Relaxed point defects in Sr3BPO3 (P63/mmc)

Each is one defect in a periodic cell, named by the atoms that it adds and removes. Nearby atoms may have rearranged, and its site needn't be the most stable one. Unless it was free, the lattice is the bulk crystal's, which may come from another functional.

O in place of one B atom (B7O25P8Sr24, charge -3), loosely relaxed in r2SCAN+rVV10:
64
Lattice="10.4912 0 0 5.2456 9.0856 0 0 0 12.6572" pbc="T T T"
P 10.492 8.954 0.022
P 7.867 4.559 0.06
P 13.109 4.553 0.057
P 5.249 9.02 0.138
Sr 10.489 3.024 1.285
Sr 5.238 3.063 1.294
Sr 7.843 7.573 1.291
Sr 13.134 7.568 1.294
O 5.24 4.707 3.127
Sr 5.243 0.013 3.176
Sr 10.49 0.043 3.239
O 2.617 0.167 3.172
O 7.872 0.166 3.177
B 2.616 1.546 3.191
B 7.871 1.545 3.193
O 1.425 2.236 3.229
O 3.815 2.229 3.169
O 6.672 2.227 3.165
O 9.063 2.236 3.233
Sr 7.869 4.571 3.226
Sr 13.107 4.569 3.226
O 10.491 4.701 3.222
B 5.241 6.085 3.176
B 10.49 6.08 3.203
O 4.05 6.776 3.195
O 6.432 6.778 3.182
O 9.297 6.771 3.194
O 11.685 6.77 3.202
Sr 5.245 3.067 5.135
Sr 7.824 7.617 5.105
Sr 13.149 7.621 5.116
Sr 10.488 3.115 5.279
P 7.66 4.709 6.237
P 5.248 0.024 6.27
P 2.777 4.679 6.26
P 5.243 9.055 6.333
Sr 10.476 6.077 7.371
Sr 2.393 1.581 7.737
O 10.387 3.525 7.656
Sr 5.248 6.106 7.701
Sr 8.155 1.624 7.758
O 10.511 4.373 8.864
O 4.087 2.296 9.42
O 6.432 2.307 9.42
B 5.256 3.005 9.434
Sr 10.506 9.068 9.35
O 5.246 4.376 9.493
Sr 8.064 4.362 9.452
Sr 12.946 4.362 9.459
O 9.102 6.767 9.495
O 11.883 6.775 9.499
B 7.911 7.479 9.514
B 13.079 7.48 9.512
O 7.958 8.846 9.471
O 13.048 8.849 9.459
O 6.713 6.819 9.578
O 14.271 6.81 9.58
Sr 10.495 0.29 9.71
O 1.454 2.179 9.748
O 9.061 2.186 9.811
Sr 5.251 6.008 11.343
Sr 2.726 1.469 11.41
Sr 7.763 1.465 11.439
Sr 10.492 6.06 11.366

O in place of one B atom (B7O25P8Sr24, charge -2, atomic moments summing to 0.6 μB), loosely relaxed in r2SCAN+rVV10:
64
Lattice="10.4912 0 0 5.2456 9.0856 0 0 0 12.6572" pbc="T T T"
P 10.486 8.989 0.039
P 7.877 4.566 0.065
P 13.099 4.554 0.051
P 5.253 9.03 0.133
Sr 10.501 3.02 1.279
Sr 5.238 3.052 1.28
Sr 7.839 7.582 1.277
Sr 13.151 7.567 1.288
Sr 5.255 0.004 3.161
Sr 10.493 0.041 3.216
O 2.623 0.166 3.168
O 7.879 0.163 3.179
B 2.623 1.544 3.189
B 7.877 1.543 3.197
O 1.432 2.235 3.228
O 3.822 2.225 3.17
O 6.679 2.226 3.171
O 9.068 2.236 3.237
Sr 7.881 4.565 3.166
Sr 13.112 4.567 3.211
O 5.254 4.696 3.153
O 10.494 4.7 3.222
B 5.254 6.075 3.187
B 10.497 6.08 3.203
O 4.062 6.766 3.197
O 6.447 6.765 3.203
O 9.303 6.771 3.193
O 11.693 6.768 3.201
Sr 5.228 3.03 5.113
Sr 7.842 7.646 5.08
Sr 13.163 7.614 5.104
Sr 10.51 3.096 5.227
P 7.696 4.696 6.234
P 5.257 0.039 6.285
P 2.729 4.621 6.274
P 5.266 9.07 6.332
Sr 10.517 6.193 7.43
O 9.859 3.787 7.615
Sr 2.555 1.47 7.709
Sr 5.236 6.113 7.719
Sr 8.109 1.591 7.783
O 10.485 4.331 8.792
Sr 12.969 4.353 9.425
O 4.106 2.285 9.489
O 6.449 2.313 9.465
B 5.269 3.003 9.473
O 5.25 4.374 9.486
Sr 8.061 4.352 9.496
O 9.113 6.755 9.502
O 11.883 6.751 9.519
B 7.922 7.465 9.532
B 13.078 7.464 9.522
O 7.973 8.834 9.526
O 13.039 8.832 9.482
Sr 10.525 9.08 9.455
O 1.459 2.191 9.594
O 6.723 6.805 9.561
O 14.273 6.798 9.563
Sr 10.508 0.284 9.672
O 9.085 2.166 9.8
Sr 5.251 6.015 11.341
Sr 2.666 1.495 11.38
Sr 10.494 6.086 11.419
Sr 7.814 1.465 11.462

P in place of one O atom (B8O23P9Sr24, charge -1), loosely relaxed in r2SCAN+rVV10:
64
Lattice="10.4912 0 0 5.2456 9.0856 0 0 0 12.6572" pbc="T T T"
P 13.117 4.573 0.039
Sr 7.858 7.234 1.075
Sr 13.116 7.53 1.24
Sr 10.698 2.948 1.36
Sr 5.041 2.956 1.367
P 2.627 0.852 1.67
Sr 5.237 0.029 3.081
Sr 10.499 0.029 3.085
O 7.869 0.151 3.124
Sr 7.87 4.491 3.103
B 7.87 1.526 3.157
B 2.627 1.922 3.166
O 6.673 2.216 3.189
O 9.068 2.215 3.183
O 5.278 4.732 3.214
O 10.459 4.732 3.203
B 5.277 6.107 3.21
B 10.459 6.108 3.204
O 6.479 6.801 3.161
O 9.259 6.803 3.164
O 4.087 6.803 3.258
O 11.65 6.803 3.251
Sr 13.114 4.697 3.381
O 1.436 2.407 3.629
O 3.819 2.409 3.622
Sr 7.868 7.484 5.104
Sr 13.114 7.69 5.093
Sr 5.353 3.086 5.206
Sr 10.387 3.083 5.203
P 5.269 9.08 6.304
P 10.468 9.078 6.303
P 7.868 4.598 6.353
P 13.113 4.646 6.436
Sr 2.62 1.498 7.583
Sr 7.873 1.485 7.612
Sr 5.222 6.057 7.615
Sr 10.517 6.055 7.624
O 13.115 8.9 9.371
O 4.05 2.295 9.501
O 6.439 2.301 9.459
O 9.3 2.3 9.461
O 11.688 2.295 9.503
B 5.244 2.986 9.481
B 10.495 2.986 9.485
O 5.241 4.364 9.475
O 10.497 4.364 9.48
Sr 7.872 4.503 9.536
O 6.676 6.835 9.506
O 9.062 6.835 9.508
O 11.925 6.834 9.481
O 14.306 6.834 9.473
B 7.869 7.526 9.488
B 13.116 7.527 9.453
O 7.868 8.904 9.452
Sr 5.239 9.043 9.502
Sr 10.501 9.041 9.499
Sr 2.621 4.491 9.55
Sr 2.628 1.409 11.426
Sr 7.874 1.421 11.41
Sr 5.176 6.006 11.397
Sr 10.562 6.004 11.398
P 10.712 8.892 12.525
P 15.516 8.883 12.52
P 7.867 4.387 12.648

P in place of one Sr atom (B8O24P9Sr23, charge -1), loosely relaxed in r2SCAN+rVV10:
64
Lattice="10.4912 0 0 5.2456 9.0856 0 0 0 12.6572" pbc="T T T"
P 9.601 3.599 0.433
Sr 5.212 3.018 1.285
Sr 7.875 7.61 1.283
Sr 13.136 7.563 1.259
Sr 5.256 -0.001 3.141
O 2.635 0.133 3.128
O 7.855 0.123 3.128
Sr 10.474 0.228 3.072
O 3.824 2.2 3.126
O 6.672 2.197 3.099
Sr 8.093 4.41 3.125
Sr 12.909 4.44 3.066
O 5.257 4.676 3.106
B 5.257 6.053 3.1
O 4.064 6.744 3.114
O 6.451 6.741 3.089
O 9.302 6.757 3.106
O 11.692 6.768 3.126
B 2.635 1.509 3.275
B 7.839 1.491 3.332
B 10.499 6.103 3.342
O 1.48 2.175 3.544
O 8.962 2.131 3.753
O 10.506 4.817 3.776
Sr 5.245 3.115 5.001
Sr 7.795 7.527 4.999
Sr 13.212 7.516 5.016
Sr 10.536 3 5.31
P 2.725 4.55 6.346
P 5.287 8.991 6.347
P 10.503 9.077 6.312
P 7.81 4.573 6.365
Sr 7.822 1.479 7.546
Sr 10.5 6.113 7.535
Sr 2.712 1.462 7.578
Sr 5.278 6.038 7.573
O 9.311 2.327 9.411
O 11.699 2.331 9.434
B 10.504 3.02 9.425
O 10.508 4.398 9.397
Sr 2.662 4.528 9.396
Sr 7.89 4.526 9.407
Sr 5.279 9.059 9.411
O 4.068 2.323 9.525
O 6.462 2.317 9.53
B 5.267 3.007 9.52
O 5.275 4.386 9.501
O 6.703 6.867 9.497
O 9.087 6.87 9.529
O 11.941 6.87 9.454
O 14.327 6.871 9.456
B 7.893 7.562 9.521
B 13.134 7.558 9.458
O 7.89 8.943 9.532
O 13.133 8.936 9.468
Sr 10.495 9.084 9.563
Sr 5.215 6.064 11.334
Sr 7.993 1.461 11.374
Sr 2.491 1.593 11.443
Sr 10.609 5.984 11.361
P 2.753 4.624 12.568
P 7.744 4.575 12.6
P 5.243 8.934 12.587
P 5.249 0.002 12.652

P in place of one Sr atom (B8O24P9Sr23, charge -3), loosely relaxed in r2SCAN+rVV10:
64
Lattice="10.4912 0 0 5.2456 9.0856 0 0 0 12.6572" pbc="T T T"
P 5.238 0.013 0.023
P 10.56 1.8 0.442
Sr 5.233 3.095 1.206
Sr 7.809 7.584 1.22
Sr 13.136 7.568 1.234
Sr 10.487 0.288 3.023
Sr 8.062 4.418 2.97
Sr 12.911 4.416 2.987
Sr 5.24 0.013 3.102
O 2.638 0.139 3.141
O 7.845 0.142 3.124
O 3.829 2.207 3.103
O 6.648 2.209 3.093
O 5.242 4.69 3.1
B 5.237 6.07 3.102
O 4.043 6.75 3.126
O 6.431 6.754 3.109
O 9.288 6.763 3.119
O 11.673 6.763 3.137
B 2.659 1.506 3.343
B 7.818 1.509 3.33
B 10.479 6.08 3.268
O 10.482 4.74 3.524
O 1.555 2.162 3.785
O 8.924 2.164 3.77
Sr 5.244 3.141 4.963
Sr 7.776 7.541 4.974
Sr 13.193 7.55 4.98
Sr 10.48 3.084 5.291
P 5.249 0.03 6.321
P 7.818 4.623 6.347
P 13.16 4.625 6.347
P 5.242 9.042 6.365
Sr 5.247 6.105 7.549
Sr 2.675 1.502 7.582
Sr 7.823 1.503 7.595
Sr 10.491 6.167 7.634
O 9.301 2.373 9.41
O 11.692 2.372 9.387
B 10.498 3.056 9.431
O 5.247 4.43 9.407
O 6.696 6.923 9.404
O 14.289 6.92 9.398
Sr 10.491 0.023 9.48
O 4.055 2.367 9.505
O 6.446 2.368 9.51
B 5.251 3.054 9.477
O 10.493 4.436 9.455
Sr 7.853 4.584 9.464
Sr 13.125 4.586 9.466
B 7.886 7.61 9.499
B 13.103 7.611 9.503
O 7.886 8.99 9.515
O 13.102 8.991 9.522
O 9.078 6.915 9.555
O 11.908 6.918 9.56
Sr 5.254 0.029 9.664
Sr 5.245 6.093 11.338
Sr 2.497 1.635 11.479
Sr 8.046 1.654 11.52
Sr 10.487 5.87 11.518
P 5.221 8.714 12.524
P 2.787 4.711 12.56
P 7.674 4.701 12.55

P in place of one Sr atom (B8O24P9Sr23, charge -5), loosely relaxed in r2SCAN+rVV10:
64
Lattice="10.4912 0 0 5.2456 9.0856 0 0 0 12.6572" pbc="T T T"
P 10.485 9.081 0.071
P 10.5 3.038 0.876
Sr 5.245 3.105 1.171
Sr 7.786 7.524 1.163
Sr 13.181 7.535 1.168
Sr 10.489 0.568 2.744
Sr 8.348 4.266 2.748
Sr 12.662 4.285 2.776
O 5.237 4.678 3.021
B 5.237 6.052 3.001
O 4.044 6.733 3.019
O 6.425 6.742 3.013
Sr 5.245 0.003 3.069
O 2.624 0.135 3.081
O 7.864 0.135 3.076
O 3.828 2.196 3.085
O 6.668 2.201 3.076
O 9.294 6.755 3.081
O 11.681 6.764 3.084
B 2.683 1.484 3.374
B 7.809 1.482 3.369
B 10.49 6.129 3.372
O 1.605 2.11 3.925
O 8.885 2.105 3.928
O 10.494 4.882 3.922
Sr 5.252 3.203 4.888
Sr 7.706 7.48 4.885
Sr 13.27 7.492 4.887
Sr 10.498 3.033 5.432
P 5.245 0.003 6.295
P 2.706 4.596 6.378
P 7.786 4.596 6.373
P 5.246 8.993 6.378
Sr 5.241 6.056 7.522
Sr 2.734 1.454 7.635
Sr 7.752 1.454 7.632
Sr 10.488 6.19 7.632
O 5.236 4.387 9.339
O 6.691 6.893 9.35
O 14.283 6.887 9.342
O 9.294 2.34 9.447
O 11.679 2.34 9.43
B 10.486 3.028 9.439
O 10.487 4.404 9.423
Sr 2.657 4.561 9.441
Sr 7.827 4.557 9.443
Sr 5.239 9.049 9.442
O 4.04 2.333 9.546
O 6.432 2.332 9.511
B 5.236 3.014 9.473
O 9.071 6.885 9.536
O 11.905 6.878 9.549
B 7.882 7.579 9.479
B 13.094 7.574 9.476
O 7.874 8.956 9.528
O 13.102 8.95 9.51
Sr 5.251 0.011 9.833
Sr 5.245 6.059 11.244
Sr 2.197 1.763 11.695
Sr 8.33 1.786 11.732
Sr 10.488 5.578 11.689
P 2.939 4.729 12.464
P 7.552 4.728 12.462
P 5.242 8.721 12.459

P in place of one Sr atom (B8O24P9Sr23, charge -4, atomic moments summing to 0.4 μB), relaxed in r2SCAN+rVV10:
64
Lattice="10.4912 0 0 5.2456 9.0856 0 0 0 12.6572" pbc="T T T"
P 10.469 9.071 0.073
P 10.831 3.234 0.668
Sr 5.227 3.068 1.196
Sr 7.797 7.535 1.175
Sr 13.142 7.526 1.193
Sr 10.532 0.486 2.788
Sr 8.254 4.345 2.823
Sr 12.764 4.358 2.905
O 5.3 4.673 3.045
B 5.233 6.046 3.022
O 4.007 6.668 3.04
O 6.39 6.792 3.027
Sr 5.247 0.001 3.092
O 2.63 0.143 3.085
O 7.893 0.133 3.077
O 3.84 2.201 3.121
O 6.679 2.191 3.085
O 9.278 6.753 3.092
O 11.667 6.779 3.122
B 7.844 1.491 3.314
B 2.684 1.495 3.371
B 10.479 6.124 3.372
O 8.963 2.15 3.739
O 1.589 2.126 3.878
O 10.484 4.859 3.874
Sr 5.269 3.18 4.919
Sr 7.707 7.5 4.906
Sr 13.259 7.51 4.911
Sr 10.475 3.025 5.386
P 5.241 0.004 6.311
P 2.697 4.589 6.364
P 7.782 4.58 6.355
P 5.226 9.003 6.356
Sr 5.229 6.049 7.546
Sr 2.728 1.45 7.624
Sr 7.747 1.448 7.645
Sr 10.482 6.186 7.621
O 9.289 2.337 9.444
O 11.672 2.334 9.39
B 10.483 3.026 9.419
O 5.221 4.379 9.371
O 10.478 4.402 9.386
Sr 2.629 4.548 9.442
Sr 7.817 4.555 9.442
O 6.675 6.883 9.389
O 14.27 6.877 9.375
Sr 5.229 9.037 9.443
O 6.428 2.329 9.542
B 5.229 3.006 9.503
O 9.056 6.876 9.55
B 7.867 7.572 9.501
B 13.085 7.571 9.503
O 7.859 8.95 9.545
O 13.097 8.948 9.538
O 4.033 2.32 9.57
O 11.892 6.878 9.57
Sr 5.246 0.003 9.802
Sr 5.211 6.037 11.279
Sr 2.303 1.67 11.578
Sr 10.466 5.709 11.577
Sr 8.287 1.757 11.653
P 2.855 4.669 12.515
P 7.555 4.67 12.498
P 5.197 8.746 12.486

P in place of one B atom (B7O24P9Sr24, charge +1, atomic moments summing to 0.5 μB), relaxed in r2SCAN+rVV10:
64
Lattice="10.4912 0 0 5.2456 9.0856 0 0 0 12.6572" pbc="T T T"
P 10.49 9.084 0.006
Sr 10.496 3.034 1.192
Sr 5.245 3.026 1.272
Sr 7.881 7.576 1.273
Sr 13.108 7.571 1.276
O 2.623 0.139 3.149
O 7.873 0.14 3.148
B 2.62 1.519 3.139
B 7.874 1.519 3.139
O 1.427 2.208 3.117
O 6.68 2.209 3.149
O 9.068 2.208 3.118
O 5.25 4.682 3.148
O 10.493 4.677 3.118
B 5.25 6.061 3.148
B 10.493 6.054 3.14
O 9.3 6.746 3.149
O 4.057 6.752 3.147
O 6.444 6.75 3.145
Sr 5.251 0.004 3.16
Sr 10.493 0.017 3.156
O 3.815 2.207 3.152
Sr 7.882 4.54 3.159
Sr 13.107 4.542 3.154
O 11.686 6.746 3.151
Sr 10.489 3.033 5.033
Sr 13.106 7.576 5.049
Sr 5.248 3.024 5.054
Sr 7.877 7.573 5.053
P 5.247 0 6.314
P 10.491 0.01 6.318
P 7.876 4.539 6.32
P 13.104 4.538 6.319
Sr 5.247 6.052 7.532
Sr 2.622 1.511 7.571
Sr 7.868 1.515 7.569
Sr 10.487 6.054 7.57
Sr 10.486 9.084 9.445
O 4.048 2.34 9.476
O 6.439 2.339 9.481
B 5.244 3.025 9.471
O 5.243 4.407 9.459
Sr 2.68 4.574 9.458
Sr 7.804 4.576 9.453
O 6.672 6.879 9.455
O 9.06 6.878 9.48
O 11.918 6.878 9.476
O 14.306 6.879 9.458
B 7.869 7.571 9.471
B 13.109 7.571 9.471
O 7.864 8.949 9.48
O 13.113 8.949 9.481
Sr 5.244 9.01 9.455
O 9.241 2.305 9.598
O 11.731 2.305 9.604
O 10.485 4.462 9.606
P 10.485 3.023 10.22
Sr 2.716 1.465 11.436
Sr 7.771 1.461 11.437
Sr 5.24 6.052 11.36
Sr 10.493 6.162 11.439
P 2.638 4.554 12.629
P 7.857 4.556 12.626
P 5.249 9.074 12.622

Sr in place of one O atom (B8O23P8Sr25, charge +2), loosely relaxed in r2SCAN+rVV10:
64
Lattice="10.4912 0 0 5.2456 9.0856 0 0 0 12.6572" pbc="T T T"
P 2.609 4.355 0.026
P 7.854 4.5 0.029
P 0.154 0.066 0.073
P 5.063 0.068 0.076
Sr 2.599 1.543 1.175
Sr 7.857 7.224 1.212
Sr 5.468 3.154 1.333
Sr 10.24 3.156 1.334
Sr 13.109 7.59 1.299
O 4.049 6.755 3.146
O 7.859 0.15 3.17
B 7.859 1.529 3.238
Sr 13.107 4.605 3.237
O 5.27 4.707 3.246
O 10.453 4.707 3.247
B 5.253 6.088 3.211
B 10.466 6.089 3.209
O 6.449 6.796 3.229
O 9.271 6.796 3.218
O 11.67 6.757 3.151
O 1.455 2.09 3.286
O 3.775 2.1 3.268
O 6.669 2.222 3.261
O 9.05 2.222 3.267
Sr 10.551 9.083 3.305
Sr 15.657 9.081 3.306
Sr 7.858 4.567 3.415
B 2.622 1.499 3.799
Sr 13.102 7.548 5.134
Sr 5.232 3.013 5.17
Sr 10.482 3.016 5.172
Sr 7.858 7.617 5.181
P 13.106 4.561 6.294
P 7.858 4.539 6.408
P 10.578 9.015 6.355
P 15.632 9.015 6.363
Sr 2.615 1.451 7.333
Sr 7.862 1.476 7.596
Sr 5.242 6.041 7.583
Sr 10.478 6.038 7.575
O 4.064 2.316 9.218
O 11.654 2.316 9.225
O 7.858 8.887 9.238
B 5.248 3.002 9.404
B 10.471 3.002 9.406
Sr 2.613 4.52 9.364
B 7.859 7.519 9.422
Sr 10.501 9.044 9.409
Sr 15.708 9.042 9.42
O 6.431 2.307 9.511
O 9.287 2.308 9.511
O 5.232 4.376 9.488
O 10.485 4.377 9.484
Sr 7.857 4.511 9.503
O 6.662 6.845 9.517
O 9.056 6.844 9.512
O 11.911 6.847 9.502
O 14.295 6.847 9.509
B 13.103 7.539 9.517
O 13.103 8.915 9.557
Sr 2.622 1.486 10.905
Sr 5.207 6.008 11.344
Sr 10.506 6.011 11.343
Sr 7.857 1.494 11.366

Sr in place of one O atom (B8O23P8Sr25, charge +4), loosely relaxed in r2SCAN+rVV10:
64
Lattice="10.4912 0 0 5.2456 9.0856 0 0 0 12.6572" pbc="T T T"
P 2.595 4.278 0.001
P 0.156 0.128 0.158
P 5.034 0.127 0.152
Sr 7.855 7.234 1.051
Sr 10.177 3.195 1.168
Sr 13.124 7.782 1.233
Sr 5.48 3.183 1.272
Sr 2.568 1.53 1.567
Sr 13.166 4.873 2.964
O 5.331 4.823 3.116
O 10.486 4.766 3.097
B 5.307 6.198 3.126
B 10.476 6.15 3.114
O 11.677 6.847 3.097
O 4.085 6.861 3.099
O 9.275 6.856 3.144
O 7.865 0.203 3.225
B 7.882 1.587 3.193
O 6.696 2.279 3.193
O 9.078 2.269 3.165
Sr 7.889 4.632 3.245
O 6.493 6.926 3.158
Sr 5.358 0.045 3.304
Sr 10.371 0.035 3.346
O 3.813 2.319 3.537
O 1.545 1.866 3.838
B 2.679 2.471 4.323
Sr 13.096 7.575 5.09
Sr 10.308 3.043 5.175
Sr 5.47 3.077 5.186
Sr 7.86 7.45 5.174
P 2.64 3.897 5.849
P 7.873 4.594 6.344
P 10.505 8.958 6.322
P 15.618 8.91 6.391
Sr 2.568 1.253 7.47
Sr 7.862 1.359 7.644
Sr 10.361 6.038 7.597
Sr 5.328 6.053 7.614
O 4.027 2.244 9.26
O 11.651 2.246 9.282
Sr 2.597 4.404 9.261
B 5.214 2.934 9.372
B 10.465 2.937 9.394
O 5.195 4.314 9.391
O 10.486 4.318 9.401
O 11.901 6.764 9.399
O 14.274 6.76 9.448
O 7.841 8.83 9.429
O 6.406 2.251 9.473
O 9.272 2.256 9.502
Sr 7.844 4.446 9.477
O 9.043 6.782 9.548
B 7.843 7.461 9.522
B 13.088 7.461 9.485
Sr 5.209 8.997 9.541
Sr 10.466 9.006 9.478
O 6.649 6.777 9.569
O 13.081 8.832 9.62
Sr 2.61 1.492 11.08
Sr 5.152 5.898 11.318
Sr 10.541 5.931 11.301
Sr 7.818 1.504 11.353
P 7.838 4.502 12.617

Sr in place of one O atom (B8O23P8Sr25, charge -2, atomic moments summing to 0.5 μB), loosely relaxed in r2SCAN+rVV10:
64
Lattice="10.4912 0 0 5.2456 9.0856 0 0 0 12.6572" pbc="T T T"
P 0.123 0.065 0.011
Sr 2.613 1.392 1.197
Sr 10.206 3.037 1.339
Sr 5.5 3.175 1.348
Sr 7.704 7.181 1.261
Sr 13.219 7.634 1.296
Sr 13.108 4.558 3.137
O 11.67 6.74 3.106
O 1.424 2.169 3.17
O 3.798 2.162 3.169
O 10.474 4.675 3.242
B 10.476 6.054 3.195
O 9.278 6.739 3.241
Sr 10.494 9.084 3.159
Sr 10.488 0.004 3.282
O 7.863 0.127 3.257
B 7.856 1.508 3.289
O 6.666 2.204 3.336
O 5.245 4.673 3.346
B 5.235 6.053 3.283
O 4.041 6.744 3.258
O 9.047 2.201 3.366
O 6.433 6.741 3.36
Sr 7.862 4.541 3.517
B 2.614 1.511 3.799
Sr 7.889 7.857 5.043
Sr 5.048 2.911 5.12
Sr 10.666 2.942 5.121
Sr 13.079 7.552 5.112
P 13.094 4.651 6.327
P 10.59 9.007 6.356
P 15.613 9.012 6.373
P 7.87 4.497 6.461
Sr 2.607 1.465 7.346
Sr 5.282 6.053 7.546
Sr 10.444 6.051 7.547
Sr 7.866 1.496 7.573
O 4.062 2.332 9.232
O 11.657 2.336 9.219
O 7.859 8.912 9.264
B 5.249 3.016 9.398
B 10.472 3.02 9.391
Sr 13.102 4.556 9.386
B 7.862 7.542 9.417
Sr 10.501 9.053 9.441
Sr 15.707 9.051 9.444
O 6.43 2.317 9.496
O 9.291 2.319 9.481
O 5.237 4.391 9.467
O 10.482 4.396 9.457
Sr 7.861 4.518 9.532
O 6.667 6.859 9.483
O 9.059 6.861 9.482
O 11.908 6.861 9.5
O 14.297 6.86 9.5
B 13.104 7.55 9.503
O 13.103 8.928 9.529
Sr 2.603 1.532 10.969
Sr 7.875 1.498 11.416
Sr 5.225 6.026 11.396
Sr 10.492 6.021 11.392
P 2.556 4.359 12.621
P 7.933 4.508 12.623
P 5.1 0.018 12.65

Sr in place of one O atom (B8O23P8Sr25, charge +3, atomic moments summing to 0.5 μB), loosely relaxed in r2SCAN+rVV10:
64
Lattice="10.4912 0 0 5.2456 9.0856 0 0 0 12.6572" pbc="T T T"
P 7.858 4.488 0.006
P 0.167 0.067 0.096
P 5.051 0.068 0.092
P 2.612 4.305 0.061
Sr 7.858 7.196 1.156
Sr 2.605 1.524 1.264
Sr 5.486 3.162 1.289
Sr 10.227 3.163 1.287
Sr 13.109 7.605 1.259
O 4.051 6.771 3.139
O 11.67 6.772 3.141
O 7.86 0.16 3.163
B 7.861 1.545 3.22
O 6.669 2.234 3.24
O 9.054 2.232 3.244
O 5.278 4.725 3.215
O 10.446 4.724 3.217
Sr 13.107 4.697 3.205
B 5.263 6.108 3.195
B 10.458 6.107 3.194
O 6.457 6.825 3.22
O 9.264 6.824 3.213
Sr 10.624 9.069 3.286
Sr 15.589 9.07 3.292
O 1.434 2.026 3.384
O 3.8 2.04 3.368
Sr 7.861 4.563 3.364
B 2.622 1.823 4.013
Sr 13.102 7.55 5.149
Sr 5.284 3.046 5.188
Sr 10.433 3.046 5.193
Sr 7.857 7.478 5.248
P 2.616 4.518 6.255
P 10.532 9.007 6.323
P 15.676 9.005 6.328
P 7.858 4.545 6.385
Sr 2.611 1.45 7.368
Sr 7.862 1.46 7.592
Sr 5.234 6.032 7.597
Sr 10.483 6.029 7.591
O 4.058 2.305 9.241
O 11.657 2.305 9.248
O 7.856 8.88 9.259
B 5.243 2.99 9.401
B 10.472 2.992 9.404
Sr 2.612 4.496 9.373
B 7.857 7.512 9.425
Sr 5.226 9.039 9.415
Sr 10.488 9.04 9.409
O 6.43 2.297 9.485
O 9.284 2.299 9.487
O 5.229 4.366 9.478
O 10.485 4.367 9.478
Sr 7.856 4.502 9.484
O 6.66 6.834 9.509
O 9.054 6.834 9.506
O 11.911 6.837 9.495
O 14.293 6.837 9.502
B 13.102 7.53 9.503
O 13.102 8.906 9.526
Sr 2.617 1.474 10.946
Sr 7.855 1.49 11.335
Sr 5.207 5.997 11.328
Sr 10.506 6.002 11.329

Sr in place of one O atom (B8O23P8Sr25, charge +1, atomic moments summing to 0.4 μB), loosely relaxed in r2SCAN+rVV10:
64
Lattice="10.4912 0 0 5.2456 9.0856 0 0 0 12.6572" pbc="T T T"
P 0.116 0.047 0.048
P 5.102 0.051 0.042
P 2.612 4.373 0.019
P 7.858 4.483 0.036
Sr 2.603 1.454 1.216
Sr 7.858 7.209 1.255
Sr 13.105 7.584 1.297
Sr 5.45 3.138 1.358
Sr 10.263 3.138 1.358
O 4.05 6.75 3.141
O 11.669 6.749 3.147
O 7.86 0.14 3.155
B 7.859 1.516 3.243
O 1.441 2.149 3.235
O 3.783 2.151 3.233
Sr 13.106 4.583 3.229
B 5.246 6.071 3.223
B 10.473 6.069 3.223
O 9.276 6.761 3.246
O 6.668 2.208 3.274
O 9.05 2.208 3.281
O 5.256 4.691 3.261
O 10.467 4.689 3.259
O 6.443 6.765 3.251
Sr 10.506 9.084 3.277
Sr 15.7 9.084 3.282
Sr 7.859 4.546 3.459
B 2.613 1.558 3.851
Sr 13.1 7.556 5.116
Sr 7.859 7.713 5.124
Sr 5.156 2.971 5.155
Sr 10.559 2.973 5.157
P 13.106 4.612 6.309
P 7.859 4.529 6.432
P 10.593 9.008 6.355
P 15.615 9.006 6.359
Sr 2.615 1.458 7.32
Sr 7.861 1.486 7.583
Sr 5.255 6.044 7.565
Sr 10.466 6.044 7.557
O 4.063 2.324 9.219
O 11.656 2.323 9.226
O 7.859 8.9 9.261
B 5.248 3.008 9.402
B 10.471 3.008 9.404
Sr 13.105 4.536 9.35
B 7.859 7.531 9.43
Sr 10.501 9.048 9.405
Sr 15.707 9.046 9.411
O 6.43 2.311 9.507
O 9.288 2.312 9.507
O 5.234 4.383 9.486
O 10.484 4.383 9.484
Sr 7.858 4.515 9.513
O 6.663 6.852 9.517
O 9.055 6.852 9.515
O 11.911 6.853 9.496
O 14.296 6.852 9.505
B 13.104 7.544 9.507
O 13.103 8.921 9.543
Sr 2.621 1.52 10.927
Sr 5.202 6.015 11.346
Sr 10.513 6.017 11.346
Sr 7.857 1.488 11.365

Sr in place of one O atom (B8O23P8Sr25, charge +5, atomic moments summing to 0.4 μB), loosely relaxed in r2SCAN+rVV10:
64
Lattice="10.4912 0 0 5.2456 9.0856 0 0 0 12.6572" pbc="T T T"
P 2.59 4.262 0.001
P 0.147 0.119 0.163
P 5.025 0.126 0.151
Sr 7.86 7.229 1.057
Sr 10.183 3.214 1.154
Sr 13.106 7.764 1.23
Sr 5.477 3.194 1.264
Sr 2.568 1.553 1.577
Sr 13.175 4.87 2.968
O 5.334 4.831 3.121
O 10.486 4.768 3.104
B 5.307 6.206 3.135
B 10.477 6.152 3.121
O 11.677 6.849 3.105
O 4.085 6.867 3.109
O 7.866 0.202 3.229
B 7.885 1.586 3.186
O 6.7 2.28 3.181
O 9.087 2.263 3.155
Sr 7.885 4.629 3.235
O 6.491 6.939 3.174
O 9.278 6.86 3.154
Sr 10.361 0.036 3.322
Sr 5.36 0.056 3.296
O 3.806 2.314 3.544
O 1.553 1.822 3.888
B 2.681 2.457 4.34
Sr 10.316 3.09 5.145
Sr 13.075 7.556 5.086
Sr 5.468 3.102 5.159
Sr 7.882 7.435 5.181
P 2.644 3.904 5.856
P 10.514 8.963 6.322
P 7.88 4.587 6.353
P 15.613 8.917 6.385
Sr 2.584 1.272 7.471
Sr 7.845 1.4 7.645
Sr 5.332 6.004 7.61
Sr 10.364 6.017 7.613
O 4.029 2.237 9.261
O 11.648 2.235 9.28
Sr 2.591 4.407 9.276
B 5.214 2.931 9.376
B 10.464 2.93 9.397
O 5.194 4.309 9.399
O 10.485 4.31 9.409
O 11.904 6.769 9.394
O 14.28 6.768 9.416
O 7.835 8.834 9.42
O 6.405 2.247 9.473
O 9.272 2.246 9.503
Sr 7.849 4.451 9.49
O 9.039 6.787 9.543
B 7.838 7.463 9.513
B 13.092 7.466 9.465
Sr 10.469 8.994 9.485
O 6.641 6.781 9.557
O 13.088 8.839 9.595
Sr 5.209 8.995 9.56
Sr 2.616 1.5 11.086
Sr 5.144 5.891 11.316
Sr 10.544 5.928 11.296
Sr 7.809 1.501 11.352
P 7.833 4.508 12.608
